Relaxed structures: monolayer GeS on Au(111)

The learned potential PET-MAD placed the sheet on the contact. DFT then relaxed the sheet and the contact's outer planes.

The sheet on a slab of the contact (Au64Ge14S14), relaxed in r2SCAN+rVV10:
92
Lattice="3.5325 9.2134 0 -10.5975 4.6067 0 0 0 26.7985" pbc="T T F"
Au 0 0 7.137
Au -2.649 1.152 7.137
Au -5.299 2.303 7.137
Au -0.442 2.879 7.137
Au -7.948 3.455 7.137
Au -3.091 4.031 7.137
Au 1.766 4.607 7.137
Au -5.74 5.183 7.137
Au -0.883 5.758 7.137
Au -8.39 6.334 7.137
Au -3.533 6.91 7.137
Au 1.325 7.486 7.137
Au -6.182 8.062 7.137
Au -1.325 8.638 7.137
Au -3.974 9.789 7.137
Au -6.623 10.941 7.137
Au 0.589 1.536 9.559
Au -2.061 2.687 9.559
Au -4.71 3.839 9.559
Au 0.147 4.415 9.559
Au -7.359 4.991 9.559
Au -2.502 5.566 9.559
Au 2.355 6.142 9.559
Au -5.152 6.718 9.559
Au -0.294 7.294 9.559
Au -7.801 7.87 9.559
Au -2.944 8.446 9.559
Au 1.913 9.021 9.559
Au -5.593 9.597 9.559
Au -0.736 10.173 9.559
Au -3.385 11.325 9.559
Au -6.035 12.476 9.559
Au -1.03 1.344 11.937
Au -3.68 2.495 11.937
Au 1.177 3.071 11.937
Au -6.329 3.647 11.937
Au -1.472 4.223 11.937
Au -8.978 4.799 11.937
Au -4.121 5.374 11.937
Au 0.736 5.95 11.937
Au -6.771 6.526 11.937
Au -1.913 7.102 11.937
Au 2.944 7.678 11.937
Au -4.563 8.254 11.937
Au 0.294 8.829 11.937
Au -7.212 9.405 11.937
Au -2.355 9.981 11.937
Au -5.004 11.133 11.937
Au -0.035 0.055 14.333
Au -5.319 2.366 14.338
Au -0.467 2.873 14.325
Au -5.752 5.18 14.325
Au -0.83 5.766 14.321
Au -8.37 6.343 14.307
Au -3.512 6.862 14.31
Au 1.335 7.514 14.344
Au -3.969 9.845 14.325
Au 0.826 10.384 14.323
Au -6.662 10.92 14.313
Au -3.056 4.041 14.38
Au -6.114 8.06 14.372
Au -1.369 8.645 14.435
Au -8.824 9.156 14.439
Au -4.499 12.702 14.405
Ge -5.269 3.203 16.914
Ge 1.794 7.907 16.939
Ge -1.808 3.405 17
Ge -8.829 8.083 17.014
Ge -5.355 8.059 16.989
Ge -1.696 8.059 17.019
Ge -5.181 12.507 16.977
S -3.522 6.505 17.235
S 0.016 1.854 17.325
S -7.091 6.435 17.341
S -6.996 10.961 17.287
S -3.467 1.697 17.375
S -0.011 6.365 17.369
S -3.498 10.857 17.417
S -5.274 4.16 19.246
S -8.797 4.13 19.299
S 1.828 8.72 19.32
S -1.787 4.179 19.361
S -5.302 8.732 19.401
S -1.722 8.712 19.409
S -8.82 8.789 19.379
Ge 0.039 1.106 19.65
Ge -3.553 5.768 19.596
Ge -7.038 5.718 19.65
Ge -0.01 5.756 19.711
Ge 0.066 10.292 19.718
Ge -7.032 10.361 19.677
Ge -3.506 10.283 19.762

The sheet on a slab of the contact (Au80Ge14S14), relaxed in r2SCAN+rVV10:
108
Lattice="3.5325 9.2134 0 -10.5975 4.6067 0 0 0 29.2538" pbc="T T F"
Au -1.03 1.344 7.152
Au -3.68 2.495 7.152
Au 1.177 3.071 7.152
Au -6.329 3.647 7.152
Au -1.472 4.223 7.152
Au -8.978 4.799 7.152
Au -4.121 5.374 7.152
Au 0.736 5.95 7.152
Au -6.771 6.526 7.152
Au -1.913 7.102 7.152
Au 2.944 7.678 7.152
Au -4.563 8.254 7.152
Au 0.294 8.829 7.152
Au -7.212 9.405 7.152
Au -2.355 9.981 7.152
Au -5.004 11.133 7.152
Au 0 0 9.591
Au -2.649 1.152 9.591
Au -5.299 2.303 9.591
Au -0.442 2.879 9.591
Au -7.948 3.455 9.591
Au -3.091 4.031 9.591
Au 1.766 4.607 9.591
Au -5.74 5.183 9.591
Au -0.883 5.758 9.591
Au -8.39 6.334 9.591
Au -3.533 6.91 9.591
Au 1.325 7.486 9.591
Au -6.182 8.062 9.591
Au -1.325 8.638 9.591
Au -3.974 9.789 9.591
Au -6.623 10.941 9.591
Au 0.589 1.536 11.978
Au -2.061 2.687 11.978
Au -4.71 3.839 11.978
Au 0.147 4.415 11.978
Au -7.359 4.991 11.978
Au -2.502 5.566 11.978
Au 2.355 6.142 11.978
Au -5.152 6.718 11.978
Au -0.294 7.294 11.978
Au -7.801 7.87 11.978
Au -2.944 8.446 11.978
Au 1.913 9.021 11.978
Au -5.593 9.597 11.978
Au -0.736 10.173 11.978
Au -3.385 11.325 11.978
Au -6.035 12.476 11.978
Au -1.03 1.344 14.364
Au -3.68 2.495 14.364
Au 1.177 3.071 14.364
Au -6.329 3.647 14.364
Au -1.472 4.223 14.364
Au -8.978 4.799 14.364
Au -4.121 5.374 14.364
Au 0.736 5.95 14.364
Au -6.771 6.526 14.364
Au -1.913 7.102 14.364
Au 2.944 7.678 14.364
Au -4.563 8.254 14.364
Au 0.294 8.829 14.364
Au -7.212 9.405 14.364
Au -2.355 9.981 14.364
Au -5.004 11.133 14.364
Au -3.533 6.858 16.748
Au -0.051 0.043 16.777
Au -5.335 2.354 16.782
Au -0.486 2.868 16.768
Au -3.079 4.036 16.818
Au -5.773 5.172 16.77
Au -0.851 5.758 16.765
Au -8.392 6.336 16.751
Au 1.319 7.501 16.786
Au -6.14 8.053 16.813
Au -3.985 9.831 16.77
Au 0.812 10.373 16.765
Au -6.676 10.909 16.755
Au -4.512 12.69 16.845
Au -1.383 8.636 16.879
Au -8.846 9.154 16.9
Ge -5.266 3.222 19.369
Ge -1.797 3.391 19.437
Ge 1.793 7.913 19.389
Ge -5.35 8.049 19.434
Ge -5.194 12.513 19.425
Ge -1.703 8.044 19.463
Ge -8.829 8.063 19.466
S -3.524 6.488 19.69
S -7.002 10.959 19.736
S -3.47 1.697 19.813
S 0.02 1.834 19.779
S -7.086 6.423 19.791
S -0.01 6.363 19.816
S -3.499 10.873 19.859
S -5.272 4.155 21.711
S -8.796 4.124 21.753
S -1.784 4.168 21.797
S -5.301 8.733 21.84
S -1.725 8.713 21.844
S 1.824 8.718 21.771
S -8.821 8.782 21.824
Ge 0.038 1.099 22.105
Ge -7.039 5.712 22.105
Ge -3.546 5.758 22.051
Ge -7.036 10.356 22.121
Ge -0.012 5.746 22.155
Ge -3.507 10.285 22.201
Ge 0.061 10.292 22.155
